Relaxed structures: Pbcn Mo2C(101) on Fm-3m Ir2P(111)

2 cells of Mo2C(101) on 6 of Ir2P(111), with [10-1] along [1-21]; the film is strained by −3.0% and −3.6% in the plane and +3.1% along its normal. The learned potential PET-MAD placed the film on the substrate, for up to three pairs of terminations. DFT then relaxed up to 6 Å on each side of the interface, with the rest of the substrate held and the rest of the film rigid, and the same atoms of each slab alone.

The interface (28 C, 48 Ir, 56 Mo and 24 P atoms), relaxed in r2SCAN+rVV10:
156
Lattice="0 6.774 0 -11.733 0 0 0 0 38.4" pbc="T T F"
Ir -11.73 2.253 7.183
Ir -7.819 2.253 7.183
Ir -3.908 2.253 7.183
Ir -9.774 5.641 7.183
Ir -5.863 5.641 7.183
Ir -1.952 5.641 7.183
P -9.774 3.384 7.842
P -5.863 3.384 7.842
P -1.952 3.384 7.842
P -11.729 6.771 7.842
P -7.818 6.771 7.842
P -3.907 6.771 7.842
Ir -9.774 1.127 8.742
Ir -5.863 1.127 8.742
Ir -1.952 1.127 8.742
Ir -11.729 4.514 8.742
Ir -7.818 4.514 8.742
Ir -3.907 4.514 8.742
Ir -9.776 3.386 10.283
Ir -5.865 3.386 10.283
Ir -1.954 3.386 10.283
Ir -11.732 6.773 10.283
Ir -7.821 6.773 10.283
Ir -3.91 6.773 10.283
P -9.777 1.13 11.102
P -5.866 1.13 11.102
P -1.955 1.13 11.102
P -7.822 4.517 11.102
P -3.91 4.517 11.102
P 0 4.517 11.102
Ir -7.822 2.258 11.892
Ir -3.911 2.258 11.892
Ir 0 2.258 11.892
Ir -9.777 5.645 11.892
Ir -5.866 5.645 11.892
Ir -1.956 5.645 11.892
Ir -9.796 1.122 13.489
Ir -5.862 1.107 13.49
Ir -1.937 1.129 13.487
Ir -11.73 4.508 13.523
Ir -7.824 4.529 13.518
Ir -3.905 4.526 13.516
P -3.898 2.25 14.275
P -11.727 2.253 14.299
P -7.835 2.26 14.276
P -9.784 5.641 14.299
P -1.944 5.648 14.295
P -5.861 5.655 14.25
Ir -3.867 0.045 15.113
Ir -0.006 0.015 15.116
Ir -7.847 0.054 15.103
Ir -5.86 3.339 15.073
Ir -9.77 3.356 15.135
Ir -1.962 3.363 15.119
Ir -5.855 5.682 16.582
Ir -9.781 5.645 16.691
Ir -1.956 5.645 16.718
Ir -11.727 2.227 16.792
Ir -3.927 2.246 16.801
Ir -7.802 2.264 16.789
P -1.979 3.388 17.448
P -5.836 3.464 17.362
P -7.793 0.049 17.453
P -3.942 0.016 17.486
P -9.758 3.384 17.521
P -11.726 6.758 17.514
Ir -7.747 4.633 18.214
Ir -11.707 4.516 18.282
Ir -3.986 4.618 18.328
Ir -1.915 1.043 18.442
Ir -9.819 1.011 18.453
Ir -5.875 0.899 18.587
Mo -5.856 3.194 19.902
Mo -0.017 2.543 19.99
Mo -9.056 3.181 20.055
Mo -2.844 3.181 20.125
C -1.139 4.525 20.065
C -2.888 1.147 20.182
C -8.908 1.224 20.244
C -7.382 4.521 20.191
Mo -0.028 6.323 20.3
Mo -5.842 5.943 20.381
Mo -2.788 5.889 20.509
Mo -8.819 5.997 20.527
Mo -7.3 1.218 21.61
Mo -4.369 1.307 21.602
Mo -1.479 1.247 21.819
Mo -10.199 1.321 21.919
C -5.865 2.694 21.934
C -4.387 6.037 21.877
C -10.338 6.063 21.901
C -0.021 2.691 22.052
Mo -4.303 4.029 22.221
Mo -10.217 4.065 22.24
Mo -1.384 4.209 22.229
Mo -7.299 4.12 22.278
Mo -5.843 6.155 23.445
Mo -11.727 6.184 23.494
Mo -8.821 6.248 23.482
Mo -2.996 6.254 23.481
C -7.274 0.833 23.713
C -2.887 4.235 23.748
C -1.446 0.844 23.829
C -8.795 4.228 23.76
Mo -5.857 2.295 24.045
Mo -8.789 2.206 24.078
Mo -2.976 2.221 24.069
Mo -0.015 2.309 24.116
Mo -7.314 4.347 25.272
Mo -1.448 4.347 25.272
Mo -10.219 4.421 25.283
Mo -4.352 4.421 25.283
C -10.253 2.397 25.567
C -4.387 2.397 25.567
C -5.878 5.786 25.568
C -0.012 5.786 25.568
Mo -10.214 0.373 25.843
Mo -4.348 0.373 25.843
Mo -7.314 0.453 25.856
Mo -1.447 0.453 25.856
Mo -11.72 2.502 27.072
Mo -5.853 2.502 27.072
Mo -8.831 2.6 27.082
Mo -2.965 2.6 27.082
C -8.767 0.582 27.353
C -2.901 0.582 27.353
C -7.289 3.945 27.378
C -1.422 3.945 27.378
Mo -8.803 5.337 27.618
Mo -2.936 5.337 27.618
Mo -11.711 5.379 27.64
Mo -5.845 5.379 27.64
Mo -7.318 0.645 28.899
Mo -1.451 0.645 28.899
Mo -10.187 0.758 28.899
Mo -4.32 0.758 28.899
C -10.224 5.513 29.142
C -4.358 5.513 29.142
C -5.882 2.123 29.15
C -0.015 2.123 29.15
Mo -10.215 3.507 29.384
Mo -4.349 3.507 29.384
Mo -7.31 3.58 29.483
Mo -1.444 3.58 29.483
Mo -5.953 5.724 30.465
Mo -0.087 5.724 30.465
Mo -8.705 5.608 30.582
Mo -2.838 5.608 30.582
C -8.834 3.644 31.015
C -2.967 3.644 31.015
Mo -11.711 1.599 31.084
Mo -5.845 1.599 31.084
Mo -8.912 1.681 31.077
Mo -3.045 1.681 31.077
C -7.371 0.27 31.278
C -1.504 0.27 31.278

The strained slab of Pbcn Mo2C(101) alone (28 C and 56 Mo atoms), relaxed in r2SCAN+rVV10:
84
Lattice="0 6.774 0 -11.733 0 0 0 0 25.6" pbc="T T F"
C -7.357 4.572 7.026
C -1.491 4.572 7.026
C -8.807 1.163 7.35
Mo -11.65 3.308 7.289
Mo -5.784 3.308 7.289
C -2.94 1.163 7.35
Mo -8.843 3.139 7.357
Mo -2.977 3.139 7.357
Mo -8.714 5.998 7.768
Mo -2.848 5.998 7.768
Mo -5.983 5.914 7.953
Mo -0.116 5.914 7.953
Mo -7.261 1.272 8.894
Mo -1.394 1.271 8.894
Mo -10.186 1.333 8.98
Mo -4.32 1.333 8.98
C -11.717 2.727 9.209
C -5.85 2.727 9.208
C -10.208 6.097 9.218
C -4.342 6.097 9.218
Mo -7.294 4.193 9.432
Mo -1.427 4.193 9.432
Mo -10.158 4.079 9.477
Mo -4.291 4.079 9.477
Mo -11.688 6.22 10.735
Mo -5.822 6.22 10.735
Mo -8.778 6.263 10.736
Mo -2.912 6.263 10.736
C -7.269 0.885 10.979
C -1.402 0.885 10.979
C -8.737 4.235 11.002
C -2.87 4.235 11.002
Mo -8.815 2.215 11.299
Mo -2.949 2.215 11.299
Mo -11.703 2.33 11.299
Mo -5.837 2.33 11.299
Mo -10.185 4.444 12.52
Mo -7.281 4.37 12.509
Mo -4.319 4.444 12.52
Mo -1.415 4.37 12.509
C -10.22 2.42 12.804
C -4.353 2.42 12.804
C -11.712 5.809 12.805
C -5.845 5.809 12.805
Mo -10.181 0.396 13.08
Mo -4.315 0.396 13.08
Mo -7.281 0.475 13.093
Mo -1.414 0.475 13.093
Mo -11.687 2.524 14.309
Mo -5.82 2.524 14.309
Mo -8.798 2.623 14.319
Mo -2.932 2.623 14.319
C -8.734 0.604 14.59
C -2.867 0.604 14.59
C -7.256 3.968 14.614
C -1.389 3.968 14.614
Mo -11.678 5.401 14.877
Mo -8.769 5.359 14.855
Mo -5.811 5.401 14.877
Mo -2.903 5.359 14.855
Mo -7.285 0.667 16.136
Mo -1.418 0.667 16.136
Mo -10.154 0.781 16.136
Mo -4.287 0.781 16.136
C -11.715 2.146 16.387
C -5.848 2.146 16.387
C -10.191 5.535 16.379
C -4.324 5.535 16.379
Mo -10.182 3.529 16.621
Mo -4.316 3.529 16.621
Mo -7.277 3.603 16.72
Mo -1.411 3.603 16.72
Mo -5.92 5.747 17.702
Mo -0.054 5.747 17.702
Mo -8.672 5.63 17.819
Mo -2.805 5.63 17.819
Mo -11.678 1.622 18.321
Mo -5.811 1.622 18.321
Mo -8.879 1.704 18.314
Mo -3.012 1.704 18.314
C -8.8 3.667 18.252
C -2.934 3.667 18.252
C -7.337 0.293 18.515
C -1.471 0.293 18.515

The interface (28 C, 48 Ir, 56 Mo and 24 P atoms), relaxed in r2SCAN+rVV10:
156
Lattice="0 6.774 0 -11.733 0 0 0 0 38.4" pbc="T T F"
Ir -11.73 2.253 6.918
Ir -7.819 2.253 6.918
Ir -3.908 2.253 6.918
Ir -9.774 5.641 6.918
Ir -5.863 5.641 6.918
Ir -1.952 5.641 6.918
P -9.774 3.384 7.577
P -5.863 3.384 7.577
P -1.952 3.384 7.577
P -11.729 6.771 7.577
P -7.818 6.771 7.577
P -3.907 6.771 7.577
Ir -9.774 1.127 8.477
Ir -5.863 1.127 8.477
Ir -1.952 1.127 8.477
Ir -11.729 4.514 8.477
Ir -7.818 4.514 8.477
Ir -3.907 4.514 8.477
Ir -9.776 3.386 10.018
Ir -5.865 3.386 10.018
Ir -1.954 3.386 10.018
Ir -11.732 6.773 10.018
Ir -7.821 6.773 10.018
Ir -3.91 6.773 10.018
P -9.777 1.13 10.837
P -5.866 1.13 10.837
P -1.955 1.13 10.837
P -7.822 4.517 10.837
P -3.91 4.517 10.837
P 0 4.517 10.837
Ir -7.822 2.258 11.627
Ir -3.911 2.258 11.627
Ir 0 2.258 11.627
Ir -9.777 5.645 11.627
Ir -5.866 5.645 11.627
Ir -1.956 5.645 11.627
Ir -5.804 1.131 13.22
Ir -1.993 1.122 13.236
Ir -3.896 4.483 13.233
Ir -9.783 1.113 13.255
Ir -11.713 4.523 13.26
Ir -7.84 4.534 13.251
P -3.889 2.235 14.019
P -11.724 2.265 14.032
P -7.826 2.272 13.999
P -9.781 5.648 13.957
P -5.845 5.645 14.011
P -1.96 5.633 14.043
Ir -7.719 0.072 14.811
Ir -5.881 3.38 14.798
Ir -0.083 0.062 14.862
Ir -9.758 3.346 14.916
Ir -1.922 3.375 14.85
Ir -3.909 6.689 14.887
Ir -9.761 5.786 16.207
Ir -3.87 2.147 16.438
Ir -5.904 5.582 16.514
Ir -1.945 5.587 16.54
Ir -7.758 2.28 16.569
Ir -0.03 2.312 16.569
P -7.794 0.018 17.15
P -5.735 3.281 17.056
P -11.705 0.084 17.211
P -2.031 3.356 17.211
P -9.721 3.202 17.305
P -3.906 6.642 17.315
Ir -11.409 4.712 17.977
Ir -3.964 4.395 18.127
Ir -9.736 0.987 18.163
Ir -5.801 1.021 18.194
Ir -2.004 1.035 18.198
Ir -8.54 4.981 18.431
Mo -6.646 3.445 19.295
Mo -1.441 3.47 19.634
C -6.908 1.432 19.792
C -5.175 4.71 19.794
C -1.067 1.529 19.894
C -11.466 4.535 19.911
Mo -4.031 6.35 20.044
Mo -10.03 6.084 20.214
Mo -6.818 6.124 20.177
Mo -1.049 6.203 20.156
Mo -11.239 1.484 21.226
Mo -8.369 1.576 21.163
Mo -5.388 1.528 21.262
Mo -2.514 1.566 21.406
C -9.845 2.927 21.512
C -4.007 2.949 21.542
C -8.414 6.298 21.507
C -2.558 6.293 21.541
Mo -8.327 4.261 21.799
Mo -5.413 4.407 21.848
Mo -11.292 4.303 21.907
Mo -2.535 4.303 21.873
Mo -6.977 6.528 23.044
Mo -9.839 6.417 23.062
Mo -3.992 6.428 23.081
Mo -1.082 6.516 23.06
C -11.286 1.1 23.313
C -5.441 1.102 23.345
C -6.933 4.489 23.329
C -1.079 4.478 23.367
Mo -1.117 2.442 23.633
Mo -9.871 2.545 23.638
Mo -6.99 2.459 23.616
Mo -4.04 2.559 23.657
Mo -11.317 4.597 24.859
Mo -5.47 4.604 24.861
Mo -8.355 4.683 24.859
Mo -2.486 4.68 24.889
C -8.399 2.654 25.149
C -2.532 2.654 25.149
C -9.89 6.043 25.151
C -4.024 6.043 25.151
Mo -8.36 0.63 25.426
Mo -2.493 0.63 25.426
Mo -11.326 0.71 25.439
Mo -5.459 0.71 25.439
Mo -9.87 2.763 26.646
Mo -4.003 2.763 26.646
Mo -6.971 2.85 26.665
Mo -1.105 2.85 26.665
C -6.909 0.83 26.941
C -1.042 0.83 26.941
C -11.302 4.214 26.929
C -5.435 4.214 26.929
Mo -9.865 5.647 27.246
Mo -6.962 5.586 27.227
Mo -3.999 5.647 27.246
Mo -1.095 5.586 27.227
Mo -11.313 0.913 28.476
Mo -5.446 0.913 28.476
Mo -8.317 1.01 28.47
Mo -2.45 1.01 28.47
C -9.862 2.375 28.718
C -3.996 2.375 28.718
C -8.413 5.752 28.754
C -2.547 5.752 28.754
Mo -8.3 3.733 29.027
Mo -2.433 3.733 29.027
Mo -11.362 3.775 29.014
Mo -5.495 3.775 29.014
Mo -6.882 5.938 30.143
Mo -1.016 5.938 30.143
Mo -9.962 5.887 30.175
Mo -4.096 5.887 30.175
Mo -7.037 1.912 30.693
Mo -1.171 1.912 30.693
Mo -9.912 1.994 30.724
Mo -4.046 1.994 30.724
C -7.023 3.957 30.693
C -1.157 3.957 30.693
C -11.322 0.558 30.757
C -5.455 0.558 30.757
Mo -11.102 4.07 31.587
Mo -5.236 4.07 31.587

The strained slab of Pbcn Mo2C(101) alone (28 C and 56 Mo atoms), relaxed in r2SCAN+rVV10:
84
Lattice="0 6.774 0 -11.733 0 0 0 0 25.6" pbc="T T F"
C -11.283 4.797 6.745
C -5.416 4.797 6.745
Mo -6.865 3.456 6.942
Mo -0.998 3.456 6.942
C -6.856 1.453 6.992
C -0.99 1.453 6.992
Mo -6.849 6.25 7.365
Mo -0.983 6.25 7.365
Mo -9.916 6.073 7.491
Mo -4.05 6.074 7.491
Mo -11.181 1.496 8.486
Mo -5.315 1.496 8.486
Mo -8.267 1.561 8.557
Mo -2.4 1.561 8.557
C -9.773 2.919 8.691
C -3.907 2.919 8.691
C -8.292 6.296 8.785
C -2.426 6.296 8.785
Mo -11.228 4.338 8.919
Mo -5.361 4.338 8.919
Mo -8.271 4.261 9.01
Mo -2.405 4.261 9.01
Mo -9.738 6.432 10.298
Mo -3.872 6.432 10.298
Mo -6.85 6.465 10.285
Mo -0.984 6.465 10.285
C -11.201 1.09 10.542
C -5.335 1.09 10.542
C -6.819 4.433 10.516
C -0.952 4.433 10.516
Mo -6.903 2.421 10.819
Mo -1.037 2.421 10.819
Mo -9.787 2.541 10.847
Mo -3.921 2.541 10.847
Mo -11.212 4.57 12.047
Mo -5.345 4.57 12.047
Mo -8.234 4.663 12.084
Mo -2.368 4.663 12.084
C -8.295 2.634 12.354
C -2.429 2.634 12.354
C -9.787 6.023 12.356
C -3.921 6.023 12.356
Mo -8.257 0.61 12.631
Mo -2.39 0.61 12.631
Mo -11.222 0.69 12.644
Mo -5.356 0.69 12.644
Mo -9.766 2.743 13.851
Mo -3.9 2.743 13.851
Mo -6.868 2.83 13.87
Mo -1.001 2.83 13.87
C -6.806 0.81 14.146
C -0.939 0.81 14.146
C -11.199 4.194 14.134
C -5.332 4.194 14.134
Mo -6.858 5.566 14.432
Mo -0.992 5.566 14.432
Mo -9.762 5.627 14.45
Mo -3.895 5.627 14.45
Mo -11.209 0.893 15.681
Mo -5.343 0.893 15.681
Mo -8.214 0.991 15.675
Mo -2.347 0.991 15.675
C -9.759 2.355 15.923
C -3.893 2.355 15.923
C -8.31 5.732 15.959
C -2.444 5.732 15.959
Mo -8.197 3.713 16.232
Mo -2.33 3.713 16.232
Mo -11.258 3.755 16.219
Mo -5.392 3.755 16.219
Mo -6.779 5.918 17.348
Mo -0.912 5.918 17.348
Mo -9.859 5.867 17.38
Mo -3.992 5.867 17.38
Mo -6.934 1.892 17.898
Mo -1.068 1.892 17.898
Mo -9.809 1.974 17.929
Mo -3.942 1.974 17.929
C -6.92 3.937 17.898
C -1.053 3.937 17.898
C -11.219 0.538 17.962
C -5.352 0.538 17.962
Mo -10.999 4.05 18.792
Mo -5.132 4.05 18.792

The interface (28 C, 48 Ir, 56 Mo and 24 P atoms), relaxed in r2SCAN+rVV10:
156
Lattice="0 6.774 0 -11.733 0 0 0 0 38.4" pbc="T T F"
Ir -11.73 2.253 6.992
Ir -7.819 2.253 6.992
Ir -3.908 2.253 6.992
Ir -9.774 5.641 6.992
Ir -5.863 5.641 6.992
Ir -1.952 5.641 6.992
P -9.774 3.384 7.651
P -5.863 3.384 7.651
P -1.952 3.384 7.651
P -11.729 6.771 7.651
P -7.818 6.771 7.651
P -3.907 6.771 7.651
Ir -9.774 1.127 8.552
Ir -5.863 1.127 8.552
Ir -1.952 1.127 8.552
Ir -11.729 4.514 8.552
Ir -7.818 4.514 8.552
Ir -3.907 4.514 8.552
Ir -9.776 3.386 10.093
Ir -5.865 3.386 10.093
Ir -1.954 3.386 10.093
Ir -11.732 6.773 10.093
Ir -7.821 6.773 10.093
Ir -3.91 6.773 10.093
P -9.777 1.13 10.912
P -5.866 1.13 10.912
P -1.955 1.13 10.912
P -7.822 4.517 10.912
P -3.91 4.517 10.912
P 0 4.517 10.912
Ir -7.822 2.258 11.702
Ir -3.911 2.258 11.702
Ir 0 2.258 11.702
Ir -9.777 5.645 11.702
Ir -5.866 5.645 11.702
Ir -1.956 5.645 11.702
Ir -1.981 1.116 13.306
Ir -9.755 1.154 13.315
Ir -5.88 1.197 13.315
Ir -7.839 4.521 13.327
Ir -3.879 4.489 13.322
Ir -0.011 4.469 13.302
P -11.728 2.235 14.087
P -7.829 2.294 14.119
P -3.904 2.253 14.111
P -1.967 5.626 14.065
P -9.766 5.652 14.102
P -5.877 5.683 14.053
Ir -11.723 6.737 14.803
Ir -7.794 0.035 14.927
Ir -3.988 6.766 14.893
Ir -1.926 3.322 14.997
Ir -9.793 3.419 14.991
Ir -5.856 3.477 14.95
Ir -2.003 5.677 16.403
Ir -11.654 2.058 16.501
Ir -3.958 2.187 16.532
Ir -7.797 2.33 16.544
Ir -9.785 5.789 16.537
Ir -5.896 5.788 16.623
P -0.101 6.698 17.152
P -7.842 0.139 17.335
P -5.89 3.485 17.282
P -3.898 0.009 17.352
P -1.964 3.156 17.355
P -9.749 3.317 17.382
Ir -0.041 4.345 17.698
Ir -3.835 4.474 17.965
Ir -7.911 4.624 18.133
Ir -1.993 1.026 18.246
Ir -9.608 1.197 18.417
Ir -5.904 1.321 18.365
Mo -5.691 5.575 19.378
Mo -11.481 6.076 19.497
Mo -1.701 3.634 19.922
Mo -10.335 3.651 20.073
C -5.915 2.103 20.309
Mo -7.528 3.381 20.329
Mo -4.426 3.508 20.301
C -7.564 5.471 20.262
C -0.148 2.391 20.464
C -1.523 5.615 20.497
Mo -7.411 0.703 20.844
Mo -1.558 0.917 20.816
Mo -4.578 0.64 20.858
Mo -10.375 0.982 20.875
Mo -8.833 5.334 21.951
Mo -6.006 5.323 22.023
Mo -2.895 5.312 21.976
Mo -0.036 5.498 22.07
C -8.908 0.596 22.297
C -3.023 0.568 22.272
C -10.37 4.023 22.251
C -4.497 3.952 22.319
Mo -5.947 2.465 22.573
Mo -2.98 2.597 22.617
Mo -0.134 2.64 22.58
Mo -8.859 2.657 22.599
Mo -7.48 0.4 23.814
Mo -1.617 0.419 23.84
Mo -10.363 0.519 23.81
Mo -4.496 0.47 23.79
C -7.42 2.428 24.092
C -1.554 2.447 24.11
C -5.942 5.809 24.105
C -0.062 5.852 24.12
Mo -10.374 4.393 24.384
Mo -4.511 4.361 24.376
Mo -7.491 4.457 24.365
Mo -1.608 4.485 24.369
Mo -8.867 2.253 25.611
Mo -5.963 2.327 25.601
Mo -3.001 2.253 25.611
Mo -0.096 2.327 25.601
C -10.393 0.888 25.896
C -4.527 0.888 25.896
C -8.902 4.277 25.895
C -3.035 4.277 25.895
Mo -5.963 6.221 26.184
Mo -0.096 6.221 26.184
Mo -8.863 6.301 26.171
Mo -2.997 6.301 26.171
Mo -7.493 4.074 27.414
Mo -1.626 4.074 27.414
Mo -10.38 4.18 27.389
Mo -4.513 4.18 27.389
C -5.937 2.731 27.701
C -0.07 2.731 27.701
C -7.414 6.088 27.709
C -1.547 6.088 27.709
Mo -7.441 1.329 27.938
Mo -1.575 1.329 27.938
Mo -10.35 1.298 27.963
Mo -4.484 1.298 27.963
Mo -8.845 5.902 29.247
Mo -2.978 5.902 29.247
Mo -5.932 5.962 29.261
Mo -0.066 5.962 29.261
C -8.889 1.165 29.459
C -3.023 1.165 29.459
Mo -8.875 3.188 29.647
Mo -3.008 3.188 29.647
C -10.365 4.545 29.581
C -4.498 4.545 29.581
Mo -5.921 3.115 29.766
Mo -0.055 3.115 29.766
Mo -10.519 0.925 30.766
Mo -4.653 0.925 30.766
Mo -7.422 1.128 30.89
Mo -1.555 1.128 30.89
C -7.511 3.112 31.243
C -1.645 3.112 31.243
Mo -7.533 5.099 31.344
Mo -1.667 5.099 31.344
C -6.027 6.388 31.433
C -0.16 6.388 31.433

The strained slab of Pbcn Mo2C(101) alone (28 C and 56 Mo atoms), relaxed in r2SCAN+rVV10:
84
Lattice="0 6.774 0 -11.733 0 0 0 0 25.6" pbc="T T F"
Mo -11.476 5.699 6.822
Mo -5.61 5.7 6.822
C -5.996 2.179 7.476
C -0.13 2.178 7.476
Mo -10.399 3.568 7.648
Mo -4.533 3.569 7.648
Mo -7.549 3.534 7.701
Mo -1.683 3.533 7.701
C -7.461 5.607 7.664
C -1.595 5.607 7.664
Mo -10.537 0.763 8.293
Mo -7.372 0.813 8.281
Mo -4.67 0.763 8.293
Mo -1.506 0.812 8.281
Mo -8.835 5.389 9.306
Mo -2.968 5.389 9.306
Mo -5.973 5.413 9.369
Mo -0.106 5.413 9.369
C -8.935 0.639 9.644
C -3.068 0.639 9.644
C -10.363 4.001 9.657
C -4.497 4.002 9.657
Mo -5.949 2.546 9.947
Mo -0.082 2.546 9.947
Mo -8.818 2.686 9.911
Mo -2.951 2.686 9.911
Mo -7.479 0.455 11.148
Mo -1.612 0.455 11.147
Mo -10.37 0.529 11.151
Mo -4.504 0.529 11.151
C -7.425 2.48 11.451
C -1.559 2.48 11.451
C -5.952 5.866 11.465
C -0.085 5.866 11.465
Mo -10.381 4.419 11.734
Mo -4.515 4.419 11.734
Mo -7.495 4.512 11.727
Mo -1.629 4.512 11.727
Mo -8.873 2.284 12.966
Mo -3.007 2.284 12.966
Mo -5.969 2.357 12.956
Mo -0.102 2.357 12.956
C -8.908 4.308 13.25
C -3.041 4.308 13.25
C -10.399 0.919 13.251
C -4.533 0.919 13.251
Mo -8.869 6.331 13.526
Mo -5.968 6.252 13.539
Mo -3.003 6.331 13.526
Mo -0.102 6.252 13.539
Mo -10.385 4.21 14.744
Mo -4.519 4.21 14.744
Mo -7.499 4.105 14.769
Mo -1.632 4.105 14.769
C -5.943 2.761 15.056
C -0.076 2.761 15.056
C -7.42 6.119 15.063
C -1.553 6.119 15.063
Mo -10.356 1.329 15.318
Mo -4.49 1.329 15.318
Mo -7.447 1.36 15.293
Mo -1.581 1.36 15.293
Mo -8.851 5.933 16.602
Mo -2.984 5.933 16.602
Mo -5.938 5.993 16.616
Mo -0.072 5.993 16.616
C -8.895 1.196 16.814
C -3.029 1.196 16.814
C -10.371 4.576 16.936
C -4.504 4.576 16.936
Mo -8.881 3.219 17.002
Mo -3.014 3.219 17.002
Mo -5.927 3.146 17.121
Mo -0.061 3.146 17.121
Mo -10.525 0.956 18.121
Mo -4.659 0.956 18.121
Mo -7.428 1.159 18.245
Mo -1.561 1.159 18.245
C -7.517 3.142 18.598
C -1.651 3.142 18.598
Mo -7.539 5.129 18.699
Mo -1.673 5.129 18.699
C -6.033 6.419 18.788
C -0.166 6.419 18.788
